Relaxed structures from a DFT study of interstitial H near the interface of pseudomorphic Al0.25Ga0.75N on GaN(0001)

They can include metastable forms and reference structures, such as a clean host or a free molecule. Learned potentials proposed many of the starting structures, and made any amorphous part.

A periodic cell (Al20Ga140HN160, charge +1), relaxed in r2SCAN:
321
Lattice="12.7344 0 0 0 11.0283 0 0 0 25.7721" pbc="T T T"
N 3.179 1.841 0.683
N 6.366 1.84 0.73
N 9.552 1.841 0.683
N 12.733 1.84 0.716
N 1.588 4.595 0.716
N 4.772 4.596 0.728
N 7.959 4.596 0.728
N 11.143 4.595 0.716
N 3.182 7.355 0.716
N 6.366 7.352 0.673
N 9.55 7.355 0.716
N 12.733 7.353 0.669
N 1.592 10.109 0.716
N 4.772 10.105 0.729
N 7.959 10.105 0.729
N 11.139 10.109 0.716
Ga 1.593 0.922 1.349
Ga 11.138 0.922 1.349
Ga 1.584 6.437 1.344
Ga 11.147 6.437 1.344
Ga 12.733 9.184 1.343
Ga 4.766 0.922 1.353
Ga 7.965 0.922 1.353
Ga 3.179 3.672 1.353
Ga 6.365 3.679 1.364
Ga 9.552 3.672 1.353
Ga 12.733 3.676 1.357
Ga 4.778 6.439 1.351
Ga 7.953 6.439 1.351
Ga 3.179 9.189 1.361
Ga 6.365 9.181 1.355
Ga 9.552 9.189 1.361
N 1.591 0.92 3.301
N 4.771 0.92 3.304
N 7.959 0.92 3.304
N 11.14 0.92 3.301
N 3.181 3.675 3.304
N 6.365 3.677 3.311
N 9.55 3.675 3.304
N 12.733 3.676 3.305
N 1.588 6.434 3.297
N 4.775 6.436 3.302
N 7.955 6.436 3.302
N 11.143 6.434 3.297
N 3.181 9.19 3.308
N 6.365 9.188 3.305
N 9.55 9.19 3.308
N 12.732 9.188 3.297
Ga 3.181 1.838 3.943
Ga 6.365 1.837 3.94
Ga 9.55 1.838 3.943
Ga 12.733 1.838 3.938
Ga 1.59 4.596 3.938
Ga 4.772 4.596 3.94
Ga 7.959 4.596 3.94
Ga 11.141 4.596 3.938
Ga 3.181 7.351 3.938
Ga 6.365 7.352 3.945
Ga 9.55 7.351 3.938
Ga 12.733 7.353 3.938
Ga 1.588 10.11 3.938
Ga 4.774 10.11 3.94
Ga 7.957 10.11 3.94
Ga 11.143 10.11 3.938
N 3.182 1.838 5.895
N 6.366 1.838 5.894
N 9.549 1.838 5.895
N 12.733 1.838 5.891
N 1.591 4.596 5.891
N 4.774 4.595 5.893
N 7.957 4.595 5.893
N 11.141 4.596 5.891
N 3.182 7.352 5.891
N 6.366 7.352 5.896
N 9.549 7.352 5.891
N 12.733 7.352 5.89
N 1.59 10.11 5.891
N 4.774 10.11 5.893
N 7.957 10.11 5.893
N 11.141 10.11 5.891
Ga 1.59 0.919 6.526
Ga 4.774 0.919 6.528
Ga 7.957 0.919 6.528
Ga 11.141 0.919 6.526
Ga 3.182 3.677 6.527
Ga 6.365 3.676 6.528
Ga 9.549 3.677 6.527
Ga 12.733 3.676 6.524
Ga 1.59 6.433 6.524
Ga 4.773 6.433 6.526
Ga 7.958 6.433 6.526
Ga 11.141 6.433 6.524
Ga 3.182 9.19 6.526
Ga 6.365 9.191 6.527
Ga 9.549 9.19 6.526
Ga 12.733 9.19 6.524
N 1.59 0.919 8.481
N 4.774 0.92 8.484
N 7.956 0.92 8.484
N 11.14 0.919 8.481
N 3.182 3.676 8.483
N 6.365 3.675 8.486
N 9.549 3.676 8.483
N 12.732 3.676 8.481
N 1.589 6.433 8.478
N 4.773 6.432 8.481
N 7.958 6.432 8.481
N 11.141 6.433 8.478
N 3.182 9.191 8.483
N 6.365 9.192 8.483
N 9.548 9.191 8.483
N 12.732 9.19 8.478
Ga 3.182 1.837 9.112
Ga 6.365 1.837 9.117
Ga 9.549 1.837 9.112
Ga 12.733 1.838 9.111
Ga 1.59 4.597 9.111
Ga 4.773 4.595 9.115
Ga 7.958 4.595 9.115
Ga 11.141 4.597 9.111
Ga 3.181 7.35 9.111
Ga 6.365 7.352 9.107
Ga 9.55 7.35 9.111
Ga 12.733 7.352 9.11
Ga 1.588 10.109 9.111
Ga 4.774 10.111 9.114
Ga 7.957 10.111 9.114
Ga 11.143 10.109 9.111
N 3.183 1.836 11.07
N 6.365 1.835 11.081
N 9.548 1.836 11.071
N 12.733 1.837 11.068
N 1.591 4.598 11.068
N 4.774 4.596 11.076
N 7.957 4.596 11.076
N 11.14 4.598 11.068
N 3.18 7.349 11.068
N 9.551 7.349 11.068
N 6.366 7.352 11.061
N 12.733 7.352 11.065
N 1.586 10.11 11.068
N 4.774 10.112 11.076
N 7.957 10.112 11.076
N 11.145 10.11 11.068
Ga 1.588 0.917 11.699
Ga 4.772 0.92 11.708
Ga 7.959 0.92 11.708
Ga 11.143 0.917 11.699
Ga 3.178 3.676 11.697
Ga 6.365 3.676 11.699
Ga 9.553 3.676 11.697
Ga 12.733 3.676 11.691
Ga 1.587 6.434 11.703
Ga 4.774 6.438 11.698
Ga 7.957 6.438 11.698
Ga 11.144 6.434 11.703
Ga 3.177 9.188 11.687
Ga 6.365 9.185 11.696
Ga 9.554 9.188 11.687
Ga 12.732 9.187 11.704
N 12.732 3.675 13.642
N 3.175 9.188 13.637
N 9.556 9.188 13.637
N 1.616 0.934 13.66
N 4.745 0.938 13.688
N 7.986 0.938 13.688
N 11.114 0.934 13.66
N 3.176 3.643 13.658
N 9.555 3.644 13.659
N 6.365 3.674 13.665
N 1.557 6.451 13.666
N 4.803 6.457 13.661
N 7.928 6.456 13.661
N 11.174 6.451 13.666
N 6.365 9.149 13.658
N 12.732 9.154 13.667
Al 3.166 1.845 14.248
Al 9.565 1.845 14.248
Ga 6.365 1.838 14.283
Ga 12.733 1.839 14.275
Ga 1.585 4.597 14.278
Ga 4.758 4.605 14.259
Ga 7.972 4.605 14.259
Ga 11.146 4.598 14.278
Al 6.365 7.349 14.263
Ga 3.177 7.352 14.276
Ga 9.554 7.352 14.276
Al 12.733 7.353 14.268
Ga 1.587 10.109 14.277
Ga 4.77 10.091 14.257
Ga 7.961 10.091 14.257
Ga 11.144 10.109 14.277
N 3.154 1.85 16.142
N 9.577 1.85 16.142
N 12.733 1.877 16.236
N 1.556 4.578 16.238
N 4.784 4.596 16.216
N 7.947 4.596 16.216
N 11.175 4.578 16.238
N 6.366 7.35 16.162
N 3.175 7.386 16.236
N 9.556 7.386 16.236
N 12.733 7.353 16.164
N 1.62 10.094 16.239
N 4.736 10.062 16.217
N 7.995 10.062 16.217
N 11.111 10.093 16.239
N 6.365 1.874 16.33
Ga 1.58 0.921 16.844
Ga 4.681 0.873 16.753
Ga 8.05 0.873 16.753
Ga 11.151 0.921 16.844
Ga 3.174 3.677 16.838
Ga 9.556 3.677 16.838
Al 12.732 3.677 16.839
Al 6.365 3.764 16.761
Ga 1.579 6.435 16.843
Ga 4.771 6.449 16.841
Ga 7.96 6.449 16.841
Ga 11.152 6.435 16.843
Al 3.169 9.178 16.837
Ga 6.365 9.175 16.837
Al 9.562 9.178 16.837
Ga 12.732 9.181 16.843
N 4.712 0.921 18.746
N 8.019 0.921 18.746
Ga 6.366 1.839 18.677
N 6.365 3.727 18.672
N 12.732 3.676 18.732
N 3.184 9.192 18.731
N 9.547 9.192 18.731
N 1.625 0.94 18.801
N 11.106 0.94 18.801
N 3.186 3.637 18.797
N 9.544 3.637 18.797
N 1.557 6.452 18.801
N 4.807 6.452 18.8
N 7.924 6.452 18.8
N 11.174 6.452 18.801
N 6.365 9.156 18.796
N 12.732 9.153 18.801
Al 3.178 1.844 19.407
Al 9.554 1.844 19.407
Ga 12.733 1.847 19.41
Ga 1.582 4.593 19.41
Ga 4.77 4.596 19.412
Ga 7.961 4.596 19.412
Ga 11.149 4.593 19.41
Ga 3.179 7.359 19.41
Al 6.366 7.351 19.408
Ga 9.552 7.359 19.41
Al 12.733 7.352 19.408
Ga 1.594 10.106 19.41
Ga 4.769 10.096 19.41
Ga 7.962 10.097 19.41
Ga 11.137 10.106 19.41
H 6.364 1.823 20.596
N 3.189 1.835 21.295
N 9.542 1.835 21.295
N 6.366 7.357 21.296
N 12.733 7.351 21.296
N 12.733 1.877 21.365
N 1.56 4.573 21.365
N 4.812 4.575 21.366
N 7.919 4.575 21.366
N 11.17 4.573 21.365
N 3.182 7.389 21.365
N 9.55 7.389 21.365
N 1.623 10.091 21.366
N 4.74 10.094 21.365
N 7.991 10.094 21.365
N 11.107 10.091 21.366
N 6.365 1.871 21.604
Ga 1.591 0.922 21.977
Ga 4.712 0.891 22.039
Ga 8.019 0.891 22.039
Ga 11.14 0.922 21.977
Ga 3.182 3.669 21.983
Al 6.365 3.733 22.036
Ga 9.549 3.669 21.983
Al 12.732 3.677 21.977
Ga 1.582 6.435 21.976
Ga 4.778 6.444 21.978
Ga 7.953 6.444 21.978
Ga 11.149 6.436 21.976
Al 3.177 9.185 21.977
Ga 6.365 9.183 21.984
Al 9.554 9.185 21.977
Ga 12.732 9.181 21.976
N 1.625 0.941 23.93
N 11.106 0.941 23.93
N 3.184 3.635 23.934
N 9.547 3.635 23.934
N 6.365 3.688 23.905
N 12.732 3.676 23.866
N 1.555 6.453 23.929
N 4.808 6.454 23.93
N 7.923 6.454 23.93
N 11.176 6.453 23.929
N 3.183 9.191 23.867
N 6.365 9.152 23.934
N 9.548 9.191 23.867
N 12.732 9.151 23.929
N 4.73 0.933 23.969
N 8.001 0.934 23.969
Ga 12.733 1.844 24.54
Ga 1.585 4.594 24.54
Ga 11.147 4.594 24.54
Ga 3.179 7.357 24.54
Ga 9.552 7.357 24.54
Al 12.733 7.353 24.546
Ga 1.593 10.108 24.539
Ga 11.138 10.107 24.539
Al 3.174 1.841 24.566
Ga 6.366 1.844 24.561
Al 9.558 1.841 24.566
Ga 4.77 4.6 24.558
Ga 7.961 4.6 24.558
Al 6.366 7.351 24.55
Ga 4.767 10.097 24.559
Ga 7.964 10.097 24.559

A periodic cell (Al20Ga140HN160, charge +1), relaxed in r2SCAN:
321
Lattice="12.7344 0 0 0 11.0283 0 0 0 25.7721" pbc="T T T"
N 0.006 1.841 0.709
N 3.187 1.84 0.668
N 6.371 1.841 0.719
N 9.554 1.839 0.665
N 1.589 4.598 0.724
N 4.779 4.596 0.72
N 7.959 4.594 0.713
N 11.146 4.596 0.711
N 0.002 7.356 0.666
N 3.185 7.355 0.714
N 6.369 7.352 0.668
N 9.552 7.356 0.71
N 1.597 10.114 0.71
N 4.777 10.106 0.724
N 7.963 10.109 0.712
N 11.144 10.111 0.709
Ga 1.6 0.925 1.349
Ga 4.774 0.922 1.35
Ga 7.97 0.921 1.347
Ga 11.14 0.923 1.343
Ga 9.552 3.671 1.344
Ga 1.586 6.442 1.35
Ga 4.783 6.44 1.349
Ga 7.957 6.437 1.344
Ga 11.149 6.439 1.343
Ga 0.001 9.188 1.343
Ga 6.374 9.182 1.349
Ga 3.185 3.673 1.35
Ga 6.371 3.678 1.361
Ga 12.732 3.678 1.361
Ga 3.184 9.19 1.362
Ga 9.554 9.191 1.354
N 1.595 0.921 3.296
N 4.774 0.921 3.297
N 7.963 0.92 3.296
N 11.143 0.921 3.293
N 0 3.676 3.304
N 3.184 3.675 3.298
N 6.368 3.677 3.305
N 9.552 3.675 3.294
N 1.59 6.436 3.298
N 4.778 6.436 3.298
N 7.958 6.435 3.295
N 11.146 6.435 3.294
N 0.002 9.19 3.293
N 3.184 9.191 3.305
N 6.369 9.188 3.298
N 9.553 9.191 3.3
Ga 0.001 1.838 3.939
Ga 3.185 1.839 3.943
Ga 6.369 1.838 3.939
Ga 9.553 1.839 3.94
Ga 1.592 4.597 3.938
Ga 4.776 4.597 3.939
Ga 7.962 4.597 3.938
Ga 11.141 4.597 3.937
Ga 0 7.354 3.941
Ga 3.184 7.352 3.94
Ga 6.369 7.352 3.942
Ga 9.552 7.352 3.936
Ga 1.591 10.111 3.939
Ga 4.778 10.11 3.939
Ga 7.961 10.11 3.938
Ga 11.144 10.111 3.936
N 0 1.838 5.889
N 3.184 1.838 5.892
N 6.367 1.838 5.889
N 9.551 1.838 5.89
N 1.592 4.596 5.889
N 4.775 4.595 5.89
N 7.96 4.596 5.889
N 11.142 4.596 5.888
N 0 7.353 5.89
N 3.184 7.352 5.891
N 6.367 7.352 5.891
N 9.551 7.352 5.888
N 1.591 10.11 5.89
N 4.776 10.11 5.889
N 7.959 10.11 5.889
N 11.143 10.11 5.887
Ga 1.591 0.919 6.529
Ga 4.776 0.919 6.529
Ga 7.959 0.919 6.527
Ga 11.143 0.919 6.527
Ga -0.001 3.676 6.528
Ga 3.183 3.677 6.529
Ga 6.367 3.676 6.528
Ga 9.551 3.677 6.527
Ga 1.591 6.433 6.528
Ga 4.775 6.433 6.529
Ga 7.96 6.433 6.527
Ga 11.142 6.434 6.527
Ga -0.001 9.191 6.528
Ga 3.184 9.191 6.528
Ga 6.367 9.191 6.528
Ga 9.551 9.19 6.527
N 1.59 0.919 8.481
N 4.774 0.919 8.481
N 7.958 0.919 8.48
N 11.142 0.918 8.48
N 3.182 3.676 8.481
N 6.366 3.676 8.483
N 9.55 3.676 8.48
N 12.733 3.676 8.482
N 1.591 6.433 8.48
N 4.774 6.433 8.481
N 7.958 6.433 8.48
N 11.141 6.433 8.48
N -0.001 9.19 8.48
N 3.182 9.19 8.483
N 6.366 9.19 8.48
N 9.55 9.19 8.482
Ga 3.183 1.838 9.115
Ga 6.366 1.836 9.117
Ga 9.55 1.838 9.114
Ga 12.733 1.836 9.117
Ga 1.592 4.595 9.117
Ga 4.773 4.595 9.117
Ga 7.959 4.595 9.116
Ga 11.14 4.596 9.116
Ga 3.182 7.35 9.116
Ga 6.366 7.352 9.114
Ga 9.55 7.351 9.116
Ga 12.733 7.352 9.114
Ga 1.589 10.11 9.117
Ga 4.776 10.11 9.117
Ga 7.957 10.109 9.116
Ga 11.142 10.109 9.116
N 3.182 1.837 11.069
N 6.365 1.834 11.073
N 9.549 1.837 11.067
N 12.732 1.834 11.073
N 1.592 4.596 11.073
N 4.771 4.595 11.074
N 7.959 4.596 11.072
N 11.138 4.596 11.072
N 3.182 7.348 11.072
N 9.549 7.349 11.072
N 6.366 7.351 11.068
N 12.732 7.351 11.067
N 1.587 10.11 11.073
N 4.776 10.11 11.073
N 7.955 10.11 11.072
N 11.142 10.11 11.072
Ga 1.591 0.919 11.708
Ga 4.772 0.919 11.708
Ga 7.959 0.919 11.707
Ga 11.138 0.919 11.707
Ga 3.181 3.673 11.708
Ga 6.365 3.675 11.696
Ga 9.548 3.673 11.708
Ga 12.731 3.676 11.695
Ga 1.588 6.434 11.707
Ga 4.775 6.433 11.707
Ga 7.955 6.433 11.708
Ga 11.141 6.433 11.707
Ga 3.182 9.189 11.695
Ga 6.366 9.187 11.707
Ga 9.548 9.189 11.697
Ga 12.731 9.187 11.707
N 6.364 3.675 13.646
N 12.729 3.676 13.645
N 3.181 9.188 13.645
N 9.547 9.188 13.646
N 1.619 0.935 13.672
N 4.742 0.935 13.672
N 7.987 0.935 13.67
N 11.107 0.935 13.669
N 3.18 3.639 13.672
N 9.547 3.639 13.67
N 4.804 6.45 13.67
N 7.925 6.449 13.67
N 11.17 6.45 13.67
N 1.557 6.45 13.669
N 6.365 9.152 13.67
N 12.73 9.152 13.669
Al 3.18 1.836 14.268
Ga 6.366 1.838 14.278
Al 9.547 1.837 14.268
Ga 12.728 1.838 14.275
Ga 1.586 4.595 14.276
Ga 4.774 4.595 14.278
Ga 7.956 4.594 14.281
Ga 11.138 4.595 14.28
Ga 3.181 7.35 14.279
Al 6.365 7.35 14.268
Ga 9.548 7.351 14.281
Al 12.73 7.351 14.268
Ga 1.588 10.104 14.275
Ga 4.773 10.105 14.276
Ga 7.957 10.107 14.28
Ga 11.138 10.107 14.28
N 3.178 1.835 16.171
N 9.546 1.837 16.166
N 6.366 1.872 16.241
N 12.726 1.874 16.238
N 1.553 4.578 16.238
N 4.804 4.577 16.24
N 7.923 4.574 16.243
N 11.167 4.576 16.241
N 6.365 7.349 16.166
N 3.18 7.385 16.241
N 9.547 7.386 16.241
N 12.729 7.35 16.165
N 1.619 10.085 16.237
N 4.742 10.085 16.238
N 7.987 10.09 16.242
N 11.108 10.09 16.241
Ga 1.581 0.914 16.813
Ga 4.774 0.914 16.821
Ga 7.963 0.919 16.837
Ga 11.129 0.92 16.836
Ga 3.178 3.677 16.821
Al 6.363 3.674 16.837
Ga 9.546 3.668 16.839
Al 12.727 3.677 16.831
Ga 1.581 6.437 16.836
Ga 4.779 6.437 16.836
Ga 7.951 6.433 16.84
Ga 11.143 6.435 16.839
Al 3.181 9.186 16.831
Ga 6.367 9.179 16.837
Al 9.547 9.187 16.836
Ga 12.728 9.18 16.835
N 6.357 3.671 18.737
N 12.728 3.677 18.73
N 3.181 9.187 18.73
N 9.549 9.188 18.732
N 1.599 0.924 18.786
N 4.736 0.929 18.79
N 7.988 0.935 18.802
N 11.103 0.938 18.8
N 3.172 3.637 18.789
N 9.544 3.637 18.801
N 7.923 6.448 18.801
N 1.554 6.452 18.8
N 4.804 6.45 18.802
N 11.172 6.451 18.801
N 6.366 9.148 18.801
N 12.73 9.15 18.8
Al 3.151 1.819 19.279
Ga 6.368 1.835 19.392
Al 9.547 1.839 19.399
Ga 12.721 1.848 19.386
Ga 1.576 4.596 19.391
Ga 4.773 4.596 19.392
Ga 7.949 4.589 19.403
Ga 11.139 4.594 19.401
Al 6.367 7.347 19.399
Ga 3.179 7.355 19.4
Ga 9.547 7.356 19.402
Al 12.728 7.352 19.398
Ga 1.593 10.095 19.387
Ga 4.771 10.097 19.392
Ga 7.964 10.101 19.401
Ga 11.133 10.105 19.399
H 4.168 2.408 20.988
N 3.3 1.904 21.23
N 9.557 1.842 21.291
N 6.371 7.339 21.291
N 12.73 7.366 21.29
N 0.024 1.887 21.355
N 6.353 1.864 21.369
N 1.531 4.601 21.359
N 4.789 4.565 21.368
N 7.918 4.569 21.364
N 11.169 4.579 21.362
N 3.18 7.387 21.363
N 9.549 7.391 21.363
N 1.645 10.108 21.355
N 4.753 10.055 21.359
N 7.995 10.089 21.363
N 11.114 10.098 21.361
Ga 4.861 0.805 22.045
Ga 1.532 0.886 21.997
Ga 7.981 0.92 21.97
Ga 11.132 0.924 21.969
Al 6.367 3.675 21.983
Ga 9.546 3.672 21.972
Al 12.72 3.69 21.975
Ga 3.125 3.804 22.045
Ga 4.787 6.444 21.971
Ga 7.958 6.429 21.971
Ga 11.145 6.441 21.97
Ga 1.57 6.464 21.974
Al 3.19 9.178 21.976
Ga 6.39 9.156 21.973
Al 9.555 9.19 21.97
Ga 12.728 9.187 21.97
N 7.998 0.94 23.924
N 11.117 0.944 23.921
N 1.645 0.951 23.911
N 9.551 3.637 23.925
N 0.001 3.681 23.863
N 6.365 3.675 23.87
N 1.556 6.457 23.927
N 4.812 6.453 23.925
N 7.926 6.452 23.925
N 11.18 6.458 23.924
N 6.372 9.147 23.927
N 0.008 9.159 23.922
N 3.189 9.19 23.864
N 9.556 9.193 23.861
N 4.748 0.928 23.951
N 3.176 3.647 23.951
Al 9.556 1.841 24.543
Ga 12.733 1.854 24.54
Ga 7.959 4.595 24.538
Ga 11.142 4.599 24.536
Al 6.373 7.35 24.547
Al -0.001 7.359 24.545
Ga 3.185 7.354 24.54
Ga 9.552 7.359 24.535
Ga 1.604 10.102 24.541
Ga 7.969 10.107 24.537
Ga 11.141 10.11 24.535
Al 3.194 1.843 24.554
Ga 6.384 1.847 24.551
Ga 1.57 4.607 24.56
Ga 4.791 4.601 24.552
Ga 4.777 10.086 24.56

A periodic cell (Al20Ga140HN160, charge +1), relaxed in r2SCAN:
321
Lattice="12.7344 0 0 0 11.0283 0 0 0 25.7721" pbc="T T T"
N 0.002 1.843 0.712
N 3.182 1.844 0.681
N 6.371 1.844 0.724
N 9.553 1.84 0.669
N 1.593 4.601 0.712
N 4.779 4.597 0.715
N 7.96 4.595 0.715
N 11.147 4.597 0.711
N 0.004 7.357 0.663
N 3.189 7.362 0.706
N 6.372 7.35 0.681
N 9.554 7.356 0.713
N 1.602 10.111 0.705
N 4.78 10.113 0.716
N 7.967 10.111 0.723
N 11.147 10.111 0.71
Ga 1.595 0.924 1.348
Ga 11.14 0.924 1.344
Ga 9.555 3.672 1.345
Ga 1.59 6.443 1.341
Ga 4.78 6.438 1.349
Ga 11.153 6.439 1.342
Ga 0.006 9.187 1.34
Ga 4.771 0.927 1.352
Ga 7.97 0.926 1.353
Ga 0.002 3.68 1.355
Ga 3.183 3.678 1.351
Ga 6.37 3.682 1.363
Ga 7.962 6.435 1.351
Ga 3.188 9.194 1.359
Ga 6.373 9.185 1.351
Ga 9.559 9.191 1.36
N 1.594 0.921 3.297
N 4.775 0.922 3.299
N 7.962 0.922 3.301
N 11.142 0.922 3.295
N 0.002 3.678 3.302
N 3.184 3.677 3.299
N 6.368 3.679 3.307
N 9.552 3.676 3.296
N 1.593 6.438 3.292
N 4.777 6.436 3.298
N 7.96 6.435 3.299
N 11.147 6.436 3.293
N 0.003 9.191 3.292
N 3.186 9.193 3.303
N 6.369 9.19 3.299
N 9.554 9.192 3.305
Ga 0.001 1.84 3.937
Ga 3.183 1.84 3.942
Ga 6.369 1.839 3.941
Ga 9.553 1.84 3.942
Ga 1.593 4.599 3.937
Ga 4.775 4.598 3.941
Ga 7.962 4.597 3.94
Ga 11.144 4.598 3.936
Ga 0.002 7.355 3.938
Ga 3.184 7.354 3.939
Ga 6.369 7.353 3.942
Ga 9.554 7.353 3.938
Ga 1.592 10.111 3.938
Ga 4.778 10.112 3.94
Ga 7.961 10.111 3.94
Ga 11.147 10.112 3.937
N 0 1.839 5.889
N 3.183 1.839 5.891
N 6.367 1.839 5.891
N 9.551 1.839 5.892
N 1.592 4.597 5.889
N 4.775 4.596 5.891
N 7.959 4.596 5.891
N 11.142 4.596 5.888
N 0 7.354 5.889
N 3.183 7.353 5.89
N 6.367 7.353 5.892
N 9.551 7.353 5.89
N 1.592 10.11 5.889
N 4.776 10.11 5.891
N 7.959 10.11 5.891
N 11.143 10.11 5.888
Ga 1.591 0.92 6.527
Ga 4.775 0.92 6.529
Ga 7.959 0.92 6.528
Ga 11.143 0.92 6.527
Ga -0.001 3.677 6.526
Ga 3.182 3.678 6.527
Ga 6.367 3.677 6.529
Ga 9.551 3.677 6.528
Ga 1.591 6.434 6.527
Ga 4.774 6.434 6.529
Ga 7.959 6.434 6.528
Ga 11.142 6.434 6.527
Ga 0 9.191 6.527
Ga 3.183 9.191 6.529
Ga 6.367 9.191 6.529
Ga 9.551 9.191 6.527
N 1.589 0.919 8.481
N 4.773 0.919 8.482
N 7.957 0.919 8.482
N 11.14 0.919 8.48
N 3.181 3.676 8.48
N 6.365 3.676 8.484
N 9.549 3.676 8.481
N 12.732 3.676 8.482
N 1.59 6.433 8.48
N 4.773 6.433 8.482
N 7.957 6.433 8.481
N 11.14 6.433 8.479
N 3.181 9.19 8.484
N 6.365 9.19 8.482
N 9.549 9.19 8.483
N 12.732 9.19 8.48
Ga 3.181 1.838 9.114
Ga 6.365 1.836 9.117
Ga 9.549 1.838 9.114
Ga 12.732 1.837 9.116
Ga 1.59 4.595 9.115
Ga 4.772 4.595 9.116
Ga 7.958 4.595 9.117
Ga 11.139 4.596 9.116
Ga 3.181 7.351 9.117
Ga 6.365 7.352 9.115
Ga 9.549 7.351 9.116
Ga 12.732 7.352 9.113
Ga 1.588 10.11 9.116
Ga 4.774 10.11 9.117
Ga 7.956 10.11 9.117
Ga 11.141 10.11 9.116
N 3.18 1.837 11.068
N 6.363 1.834 11.074
N 9.547 1.837 11.068
N 12.73 1.835 11.072
N 1.59 4.595 11.072
N 4.769 4.595 11.072
N 7.958 4.595 11.073
N 11.136 4.595 11.072
N 3.179 7.348 11.074
N 9.547 7.348 11.072
N 6.364 7.351 11.069
N 12.73 7.351 11.066
N 1.585 10.109 11.073
N 4.774 10.109 11.075
N 7.953 10.109 11.074
N 11.14 10.11 11.072
Ga 1.588 0.92 11.705
Ga 4.77 0.919 11.708
Ga 7.957 0.919 11.707
Ga 11.136 0.919 11.707
Ga 3.179 3.674 11.706
Ga 6.364 3.675 11.696
Ga 9.547 3.673 11.708
Ga 12.73 3.675 11.696
Ga 1.585 6.432 11.705
Ga 4.773 6.432 11.705
Ga 7.955 6.432 11.707
Ga 11.14 6.432 11.707
Ga 3.179 9.189 11.696
Ga 6.363 9.187 11.708
Ga 9.547 9.188 11.696
Ga 12.729 9.187 11.706
N 6.362 3.674 13.646
N 12.728 3.674 13.646
N 3.176 9.188 13.649
N 9.545 9.187 13.646
N 1.615 0.937 13.667
N 4.739 0.934 13.674
N 7.985 0.935 13.67
N 11.105 0.935 13.67
N 3.178 3.639 13.669
N 9.545 3.638 13.671
N 1.553 6.448 13.667
N 4.802 6.447 13.668
N 7.924 6.448 13.67
N 11.167 6.449 13.67
N 6.361 9.152 13.674
N 12.726 9.152 13.668
Al 3.175 1.838 14.264
Ga 6.364 1.837 14.277
Al 9.546 1.836 14.27
Ga 12.727 1.837 14.279
Ga 1.584 4.592 14.279
Ga 4.77 4.591 14.279
Ga 7.954 4.592 14.281
Ga 11.137 4.593 14.281
Ga 3.177 7.344 14.272
Al 6.363 7.346 14.264
Ga 9.546 7.35 14.28
Al 12.727 7.35 14.267
Ga 1.58 10.109 14.272
Ga 4.768 10.106 14.278
Ga 7.956 10.108 14.277
Ga 11.135 10.107 14.28
N 3.172 1.839 16.162
N 9.543 1.834 16.168
N 6.363 1.872 16.241
N 12.725 1.872 16.241
N 1.552 4.573 16.24
N 4.8 4.573 16.241
N 7.923 4.573 16.243
N 11.166 4.575 16.241
N 6.363 7.343 16.163
N 12.727 7.35 16.165
N 3.175 7.376 16.233
N 9.545 7.385 16.242
N 1.607 10.092 16.232
N 7.986 10.089 16.241
N 11.102 10.089 16.241
N 4.734 10.086 16.252
Ga 1.586 0.922 16.834
Ga 4.76 0.934 16.816
Ga 7.959 0.92 16.84
Ga 11.129 0.92 16.84
Ga 3.175 3.67 16.837
Al 6.362 3.675 16.835
Ga 9.546 3.666 16.841
Al 12.726 3.674 16.836
Ga 1.575 6.43 16.835
Ga 4.775 6.431 16.834
Ga 7.951 6.43 16.839
Ga 11.142 6.433 16.84
Al 3.156 9.176 16.801
Ga 6.372 9.171 16.816
Al 9.546 9.186 16.836
Ga 12.722 9.18 16.836
N 6.359 3.671 18.734
N 12.727 3.674 18.731
N 3.139 9.166 18.704
N 9.541 9.186 18.734
N 1.616 0.938 18.798
N 4.728 0.933 18.794
N 7.98 0.932 18.808
N 11.101 0.936 18.802
N 3.177 3.637 18.8
N 9.545 3.633 18.802
N 1.551 6.448 18.798
N 4.804 6.448 18.799
N 7.922 6.448 18.801
N 11.171 6.45 18.802
N 6.355 9.144 18.795
N 12.723 9.151 18.799
Ga 4.72 10.078 19.209
Al 3.168 1.841 19.397
Ga 6.36 1.846 19.396
Al 9.544 1.835 19.405
Ga 12.723 1.846 19.402
Ga 1.576 4.59 19.4
Ga 4.774 4.587 19.402
Ga 7.952 4.586 19.4
Ga 11.142 4.59 19.404
Ga 3.175 7.338 19.393
Al 6.364 7.339 19.398
Ga 9.548 7.353 19.404
Al 12.728 7.351 19.4
Ga 1.573 10.112 19.393
Ga 7.963 10.099 19.397
Ga 11.13 10.106 19.402
H 5.654 10.62 20.968
N 9.541 1.83 21.297
N 3.157 1.863 21.293
N 6.378 7.319 21.293
N 0.005 7.361 21.29
N 4.829 10.139 21.339
N 6.35 1.865 21.37
N 12.728 1.882 21.362
N 1.553 4.595 21.361
N 4.805 4.573 21.364
N 7.929 4.562 21.361
N 11.173 4.578 21.363
N 3.206 7.411 21.354
N 9.553 7.389 21.365
N 1.651 10.102 21.353
N 7.98 10.081 21.37
N 11.118 10.093 21.362
Ga 1.58 0.934 21.976
Ga 7.967 0.923 21.988
Ga 11.134 0.925 21.973
Ga 3.165 3.7 21.976
Al 6.371 3.682 21.973
Ga 9.556 3.662 21.973
Al 12.731 3.684 21.972
Ga 4.784 6.425 21.977
Ga 7.976 6.408 21.976
Ga 11.155 6.438 21.971
Ga 1.587 6.453 21.968
Ga 0.009 9.187 21.968
Al 3.181 9.191 21.959
Al 9.568 9.188 21.972
Ga 4.714 1.074 22.059
Ga 6.474 9.062 22.058
N 3.212 9.208 23.835
N 1.629 0.947 23.927
N 7.993 0.939 23.936
N 11.11 0.942 23.926
N 3.183 3.642 23.928
N 9.554 3.636 23.927
N 0.004 3.682 23.862
N 6.369 3.677 23.864
N 1.568 6.466 23.921
N 4.817 6.455 23.928
N 7.93 6.452 23.928
N 11.184 6.458 23.924
N 0.013 9.157 23.92
N 9.557 9.193 23.862
N 4.736 0.955 23.963
N 6.38 9.14 23.963
Al 9.557 1.841 24.548
Ga 12.732 1.85 24.537
Ga 1.587 4.604 24.537
Ga 4.78 4.593 24.541
Ga 7.962 4.591 24.541
Ga 11.15 4.597 24.535
Al 0.006 7.359 24.541
Ga 3.194 7.364 24.531
Ga 9.559 7.358 24.538
Ga 1.605 10.115 24.53
Ga 11.149 10.111 24.535
Al 3.167 1.854 24.57
Ga 6.381 1.855 24.559
Al 6.375 7.333 24.57
Ga 4.781 10.113 24.55
Ga 7.985 10.113 24.558
